Relaxed structures from a DFT study of an adlayer of N(CH3)2 on Si-terminated C54-TiSi2(111)

They can include metastable forms and reference structures, such as a clean host or a free molecule. Learned potentials proposed many of the starting structures, and made any amorphous part.

A slab (C24H72N12Si48Ti24), relaxed in rev-vdW-DF2 with the first 30 atoms held:
180
Lattice="11.8869 0 0 -3.2621 11.4608 0 0 0 25" pbc="T T F"
Si 0.07 2.651 6
Si 6.014 2.651 6
Si 2.945 6.471 6
Si 8.889 6.471 6
Si -0.123 10.292 6
Si 5.82 10.292 6
Si 3.042 1.896 6.934
Si 8.986 1.896 6.934
Si -0.026 5.716 6.934
Si 5.917 5.716 6.934
Si 2.849 9.536 6.934
Si 8.792 9.536 6.934
Ti 5.072 0.384 7.256
Ti 11.016 0.384 7.256
Ti 2.004 4.204 7.256
Ti 7.947 4.204 7.256
Ti -1.065 8.024 7.256
Ti 4.879 8.024 7.256
Ti -0.968 3.448 8.19
Ti 4.975 3.448 8.19
Ti 1.907 7.269 8.19
Ti 7.85 7.269 8.19
Ti -1.162 11.089 8.19
Ti 4.782 11.089 8.19
Si 1.062 1.936 8.512
Si 7.005 1.936 8.512
Si 3.937 5.757 8.512
Si 9.88 5.757 8.512
Si 0.868 9.577 8.512
Si 6.812 9.577 8.512
Si 3.983 1.203 9.407
Si 9.941 1.2 9.405
Si 0.929 5.02 9.405
Si 6.858 5.024 9.407
Si -2.154 8.844 9.407
Si 3.803 8.84 9.405
Si 2.903 3.472 9.692
Si 8.831 3.475 9.694
Si -0.181 7.295 9.694
Si 5.778 7.292 9.69
Si 2.693 11.116 9.695
Si 8.653 11.112 9.692
Si 0.009 2.68 10.64
Si 2.882 6.5 10.642
Si 5.758 10.32 10.64
Si 5.932 2.654 10.745
Si 8.808 6.475 10.744
Si -0.205 10.295 10.746
Ti 1.998 1.166 10.989
Ti 7.977 1.177 10.96
Ti -1.035 4.997 10.96
Ti 4.872 4.986 10.988
Ti 1.839 8.817 10.96
Ti 7.748 8.806 10.988
Ti 4.933 0.341 12.033
Ti 10.766 0.282 11.988
Ti 1.753 4.103 11.989
Ti 7.81 4.161 12.03
Ti 4.63 7.923 11.985
Ti -1.203 7.982 12.031
Si 3.89 2.729 12.053
Si 10.057 2.801 12.076
Si 6.766 6.548 12.051
Si 1.04 6.622 12.076
Si -2.246 10.371 12.054
Si 3.916 10.443 12.074
H 8.558 3.132 13.52
H -0.451 6.965 13.533
H 2.417 10.769 13.527
N 6.464 3.533 13.696
N 9.338 7.351 13.695
N 0.326 11.173 13.703
H 2.001 1.052 13.766
H 4.877 4.872 13.76
H 7.744 8.682 13.753
Si 5.527 2.014 13.91
Si -0.063 2.397 13.878
Si 8.404 5.83 13.908
Si 2.804 6.223 13.876
Si -0.616 9.657 13.912
Si 5.683 10.042 13.874
N 10.988 0.767 14.097
N 1.975 4.59 14.098
N 4.85 8.411 14.091
H 8.864 0.808 14.211
H -0.15 4.623 14.22
H 2.726 8.452 14.203
C 7.713 3.127 14.286
C -1.301 6.95 14.293
C 1.575 10.768 14.295
C 2.861 0.752 14.387
C 5.736 4.572 14.381
C 8.604 8.387 14.376
H 3.476 1.643 14.467
H 7.671 2.048 14.509
H 6.351 5.462 14.463
H -1.34 5.87 14.512
H 9.214 9.282 14.456
H 1.531 9.691 14.526
H 9.673 2.317 14.595
H 0.655 6.135 14.599
H 3.535 9.96 14.588
C 9.741 1.236 14.718
H 3.654 3.514 14.711
C 0.727 5.055 14.723
H 6.523 7.33 14.709
C 3.602 8.879 14.711
H -2.485 11.15 14.718
H 2.091 2.754 15.048
C 2.629 3.697 15.03
H 4.957 6.571 15.037
C 5.497 7.514 15.024
H 7.836 10.389 15.044
C 8.375 11.332 15.031
H 8.031 3.713 15.156
H -0.992 7.535 15.166
H 1.895 11.359 15.161
H 2.516 0.426 15.376
H 5.392 4.245 15.371
H 8.259 8.059 15.365
H 7.236 0.244 15.591
H 10.116 4.052 15.604
H 1.095 7.896 15.584
N 2.692 6.527 15.749
N 5.573 10.337 15.748
H 9.723 1.023 15.789
N 5.472 2.007 15.829
N -0.167 2.69 15.754
H 0.714 4.844 15.795
N 8.339 5.82 15.827
H 3.583 8.667 15.782
N -0.682 9.649 15.831
H 11.615 0.279 16.045
H 2.613 4.106 16.044
H 5.477 7.92 16.038
H 3.375 1.835 16.309
H 6.239 5.664 16.304
C 1.666 7.338 16.337
H 9.108 9.448 16.303
C 4.546 11.143 16.341
H 7.567 2.253 16.366
C 10.693 3.493 16.352
H -1.452 6.054 16.366
H 1.407 9.923 16.379
H 1.423 1.486 16.501
H 4.28 5.327 16.505
H 7.159 9.132 16.5
C 4.331 2.075 16.75
C 6.561 2.404 16.741
C 7.196 5.902 16.744
C 9.43 6.201 16.744
C -1.828 9.698 16.748
C 0.65 2.185 16.833
C 3.504 6.025 16.832
C 6.384 9.831 16.83
C 0.397 10.053 16.751
H 9.963 2.883 16.938
H 0.93 6.735 16.923
H 3.81 10.535 16.923
H 8.237 0.407 17.064
H 6.463 3.461 17.051
H -0.763 4.219 17.071
H 9.332 7.253 17.069
H 2.096 8.067 17.055
H 0.28 11.104 17.074
H 4.245 3.087 17.201
H 7.116 6.916 17.189
H -1.928 10.706 17.204
H 1.155 3.01 17.39
H 4.005 6.851 17.391
H 6.888 10.654 17.39
H 4.491 1.381 17.597
H 0.031 1.643 17.585
H 7.35 5.213 17.596
H 2.882 5.482 17.582
H -1.662 9.002 17.592
H 5.762 9.287 17.578
H 6.482 1.803 17.665
H 9.349 5.587 17.66
H 0.325 9.44 17.669

A slab (C24H72N12Si48Ti24), relaxed in rev-vdW-DF2 with the first 30 atoms held:
180
Lattice="11.8869 0 0 -3.2621 11.4608 0 0 0 25" pbc="T T F"
Si 0.07 2.651 6
Si 6.014 2.651 6
Si 2.945 6.471 6
Si 8.889 6.471 6
Si -0.123 10.292 6
Si 5.82 10.292 6
Si 3.042 1.896 6.934
Si 8.986 1.896 6.934
Si -0.026 5.716 6.934
Si 5.917 5.716 6.934
Si 2.849 9.536 6.934
Si 8.792 9.536 6.934
Ti 5.072 0.384 7.256
Ti 11.016 0.384 7.256
Ti 2.004 4.204 7.256
Ti 7.947 4.204 7.256
Ti -1.065 8.024 7.256
Ti 4.879 8.024 7.256
Ti -0.968 3.448 8.19
Ti 4.975 3.448 8.19
Ti 1.907 7.269 8.19
Ti 7.85 7.269 8.19
Ti -1.162 11.089 8.19
Ti 4.782 11.089 8.19
Si 1.062 1.936 8.512
Si 7.005 1.936 8.512
Si 3.937 5.757 8.512
Si 9.88 5.757 8.512
Si 0.868 9.577 8.512
Si 6.812 9.577 8.512
Si 4 1.196 9.417
Si 9.935 1.188 9.407
Si 0.932 5.023 9.405
Si 6.86 5.023 9.406
Si -2.152 8.841 9.411
Si 3.81 8.843 9.408
Si 2.899 3.465 9.676
Si 8.83 3.469 9.689
Si -0.169 7.302 9.707
Si 5.78 7.293 9.693
Si 2.716 11.111 9.704
Si 8.653 11.102 9.685
Si 0 2.672 10.626
Si 2.901 6.509 10.631
Si 5.933 2.646 10.737
Si 8.831 6.489 10.748
Si -0.18 10.3 10.749
Si 5.707 10.294 10.686
Ti 1.99 1.153 10.977
Ti 7.966 1.163 10.954
Ti -1.028 4.997 10.955
Ti 4.876 4.983 10.985
Ti 1.859 8.824 10.981
Ti 7.737 8.806 10.99
Ti 4.921 0.342 11.98
Ti 10.795 0.284 11.961
Si 3.874 2.701 12.024
Ti 1.752 4.094 11.968
Ti 7.803 4.139 12.017
Si 6.788 6.539 12.031
Ti 4.65 7.909 12.005
Si -2.205 10.336 12.021
Si 10.061 2.813 12.074
Si 1.076 6.615 12.072
Ti -1.158 7.97 12.06
Si 3.869 10.457 12.201
H 8.492 2.993 13.465
H 4.91 4.888 13.534
H 2.068 0.742 13.586
H -0.514 6.686 13.552
H 7.862 8.687 13.624
N 6.43 3.481 13.663
Si -0.072 2.431 13.84
N 9.387 7.283 13.755
Si 5.468 1.974 13.915
Si 8.408 5.793 13.895
Si 2.904 6.168 13.882
Si 5.721 9.97 13.885
N 0.563 11.076 13.869
Si -0.351 9.524 14.024
N 11.001 0.788 14.054
N 2.016 4.568 14.059
N 4.907 8.32 14.133
H 8.88 0.738 14.226
C 5.688 4.569 14.248
H -0.095 4.706 14.17
C 2.877 0.623 14.323
C 7.669 3.042 14.252
H 2.765 8.35 14.282
C 8.656 8.39 14.326
H 3.36 1.594 14.367
H 6.313 5.439 14.406
C -1.26 6.852 14.375
H -2.574 9.251 14.409
H 7.592 1.962 14.488
H 2.567 11.195 14.518
H 9.638 2.285 14.568
H 0.777 6.169 14.598
H 3.574 9.851 14.569
H -2.471 11.132 14.584
C 9.751 1.212 14.7
H 3.641 3.422 14.658
C 0.794 5.08 14.692
H 6.618 7.284 14.745
H -1.362 5.849 14.815
C 3.663 8.784 14.756
H 2.047 2.701 14.935
C 1.607 10.819 14.88
C 8.413 11.337 14.949
C 2.62 3.628 14.971
H 1.706 9.735 15.002
H 7.856 10.403 14.975
H 8.051 3.589 15.113
H -0.846 7.527 15.132
C 5.599 7.457 15.077
H 5.204 4.271 15.184
H 5.084 6.508 15.152
H 2.462 0.357 15.307
H 8.195 8.163 15.289
H 10.029 4.113 15.454
H 7.352 0.179 15.596
N -0.241 2.782 15.691
H 1.299 7.727 15.729
H 9.776 1.016 15.776
N 5.327 2.119 15.815
H 0.763 4.84 15.756
N 8.27 5.848 15.757
N 2.893 6.356 15.789
H 3.664 8.616 15.837
N 5.672 10.271 15.759
H 1.378 11.273 15.841
H 11.707 0.277 15.965
H 2.608 4.006 15.996
N -0.614 9.525 15.969
H 5.603 7.893 16.082
H 3.22 1.893 16.211
C 10.617 3.62 16.238
H 6.721 4.418 16.152
H 9.136 9.649 16.178
H 9.741 7.355 16.286
H 7.416 2.231 16.407
C 1.889 7.138 16.444
C 4.659 11.086 16.352
H 1.327 1.584 16.486
H 4.485 5.111 16.495
H 7.284 9.103 16.519
C 7.382 5.112 16.649
C 4.174 1.969 16.705
C 9.04 6.652 16.715
C -1.838 9.782 16.734
C 6.412 2.118 16.806
C 0.541 2.28 16.797
C 3.715 5.803 16.845
H 1.408 9.476 16.785
C 6.509 9.802 16.84
H 9.906 3.04 16.873
H -0.853 4.418 16.894
H 3.923 10.493 16.948
H 1.167 6.516 17.025
H 8.361 0.364 17.055
C 0.368 9.565 17.071
H 6.747 5.813 17.228
H 2.346 7.833 17.179
H -1.835 10.811 17.155
H 4.283 1.071 17.351
H 6.382 1.184 17.4
H 4.121 2.832 17.4
H 1.03 3.106 17.367
H 7.972 4.536 17.391
H 9.612 5.989 17.395
H 4.227 6.606 17.425
H 8.348 7.234 17.357
H 7.011 10.648 17.367
H -0.1 1.737 17.53
H 6.247 2.932 17.538
H 3.093 5.244 17.581
H -1.893 9.105 17.609
H 5.904 9.275 17.614
H 0.267 10.512 17.641
H 0.149 8.749 17.788

A slab (C24H72N12Si48Ti24), relaxed in rev-vdW-DF2 with the first 30 atoms held:
180
Lattice="11.8869 0 0 -3.2621 11.4608 0 0 0 25" pbc="T T F"
Si 0.07 2.651 6
Si 6.014 2.651 6
Si 2.945 6.471 6
Si 8.889 6.471 6
Si -0.123 10.292 6
Si 5.82 10.292 6
Si 3.042 1.896 6.934
Si 8.986 1.896 6.934
Si -0.026 5.716 6.934
Si 5.917 5.716 6.934
Si 2.849 9.536 6.934
Si 8.792 9.536 6.934
Ti 5.072 0.384 7.256
Ti 11.016 0.384 7.256
Ti 2.004 4.204 7.256
Ti 7.947 4.204 7.256
Ti -1.065 8.024 7.256
Ti 4.879 8.024 7.256
Ti -0.968 3.448 8.19
Ti 4.975 3.448 8.19
Ti 1.907 7.269 8.19
Ti 7.85 7.269 8.19
Ti -1.162 11.089 8.19
Ti 4.782 11.089 8.19
Si 1.062 1.936 8.512
Si 7.005 1.936 8.512
Si 3.937 5.757 8.512
Si 9.88 5.757 8.512
Si 0.868 9.577 8.512
Si 6.812 9.577 8.512
Si 3.984 1.201 9.405
Si 9.944 1.201 9.406
Si 0.931 5.021 9.403
Si 6.858 5.021 9.406
Si -2.149 8.842 9.41
Si 3.806 8.839 9.408
Si 2.902 3.471 9.687
Si 8.829 3.474 9.694
Si -0.177 7.297 9.694
Si 5.777 7.294 9.699
Si 2.699 11.113 9.699
Si 8.653 11.109 9.687
Si 0.002 2.678 10.638
Si 2.895 6.501 10.642
Si 5.769 10.323 10.648
Si 8.809 6.474 10.744
Si -0.193 10.297 10.741
Si 5.929 2.643 10.753
Ti 1.996 1.164 10.982
Ti 7.979 1.172 10.959
Ti -1.033 5.002 10.954
Ti 4.876 4.978 10.979
Ti 1.846 8.818 10.967
Ti 7.756 8.805 10.991
Ti 4.946 0.332 12.036
Ti 10.783 0.302 11.982
Ti 1.753 4.11 11.976
Ti 7.792 4.151 12.028
Si 6.771 6.543 12.043
Ti 4.631 7.908 12.021
Ti -1.201 7.963 12.026
Si -2.232 10.363 12.041
Si 3.88 2.719 12.052
Si 10.059 2.826 12.085
Si 1.044 6.625 12.053
Si 3.937 10.429 12.097
H 8.468 2.98 13.463
H -0.527 6.749 13.532
H 4.91 4.936 13.634
H 7.806 8.681 13.613
H 2.472 10.814 13.566
N 6.424 3.519 13.706
N 0.362 11.164 13.705
H 2.005 1.002 13.768
N 9.361 7.309 13.752
Si 5.448 2.023 13.932
Si -0.082 2.459 13.861
Si 8.414 5.797 13.903
Si 2.863 6.249 13.883
Si -0.563 9.634 13.887
Si 5.733 10.013 13.895
N 11.006 0.809 14.092
N 2.01 4.628 14.063
H -0.111 4.727 14.152
N 4.902 8.385 14.151
H 8.882 0.771 14.252
C 7.667 3.053 14.27
C 5.694 4.597 14.331
H 2.781 8.436 14.31
C 8.601 8.397 14.321
C 1.61 10.756 14.307
C 2.869 0.724 14.394
C -1.269 6.921 14.362
H 9.227 9.28 14.415
H 3.452 1.636 14.475
H 7.575 1.976 14.51
H 6.329 5.457 14.502
H 1.576 9.671 14.498
H 9.643 2.317 14.581
H 0.733 6.204 14.577
C 9.753 1.244 14.727
H 3.638 3.494 14.678
C 0.769 5.118 14.679
H 6.575 7.271 14.723
H 3.592 9.946 14.655
H -2.459 11.177 14.661
H -1.342 5.925 14.824
C 3.67 8.867 14.794
H 2.049 2.781 14.986
C 2.619 3.709 14.993
H 7.871 10.429 15.032
C 8.414 11.37 15.006
H 8.079 3.595 15.12
H 5.016 6.562 15.149
C 5.573 7.489 15.08
H -0.854 7.621 15.095
H 1.898 11.327 15.196
H 5.225 4.289 15.273
H 8.136 8.155 15.28
H 2.536 0.394 15.386
H 10.038 4.161 15.475
H 7.325 0.19 15.616
N -0.241 2.819 15.712
H 0.734 4.889 15.745
H 1.17 7.848 15.656
H 9.769 1.061 15.805
N 5.33 2.044 15.849
N 8.284 5.862 15.768
N 2.777 6.489 15.781
N -0.626 9.619 15.817
N 5.673 10.312 15.78
H 3.671 8.665 15.868
H 11.686 0.314 16.022
H 2.608 4.112 16.008
H 5.618 7.914 16.088
H 6.783 4.394 16.193
H 3.219 1.949 16.303
C 10.62 3.66 16.259
H 9.747 7.377 16.268
H 9.156 9.52 16.253
H 7.425 2.195 16.413
C 1.75 7.281 16.395
H 1.468 9.805 16.373
C 4.656 11.12 16.373
H 1.323 1.617 16.504
H 4.391 5.301 16.525
H 7.278 9.137 16.543
C 7.415 5.122 16.675
C 9.049 6.683 16.712
C -1.78 9.746 16.713
C 0.463 9.988 16.738
C 4.182 2.119 16.759
C 6.425 2.118 16.829
C 0.546 2.322 16.815
H 9.903 3.081 16.889
H -0.849 4.452 16.921
C 3.595 5.974 16.857
C 6.5 9.834 16.863
H 1.02 6.662 16.971
H 3.941 10.524 16.991
H 0.394 11.05 17.042
H 8.356 0.413 17.06
H 2.18 8 17.123
H -1.847 10.772 17.135
H 6.75 5.816 17.232
H 4.147 3.104 17.267
H 8.357 7.276 17.346
H 1.046 3.15 17.373
H 8.017 4.583 17.434
H 9.625 6.035 17.402
H 4.077 6.798 17.436
H 7 10.673 17.403
H 6.393 1.23 17.489
H 6.274 2.983 17.503
H 4.295 1.371 17.568
H -0.092 1.791 17.559
H 2.978 5.406 17.592
H -1.661 9.071 17.583
H 5.889 9.3 17.627
H 0.356 9.394 17.665
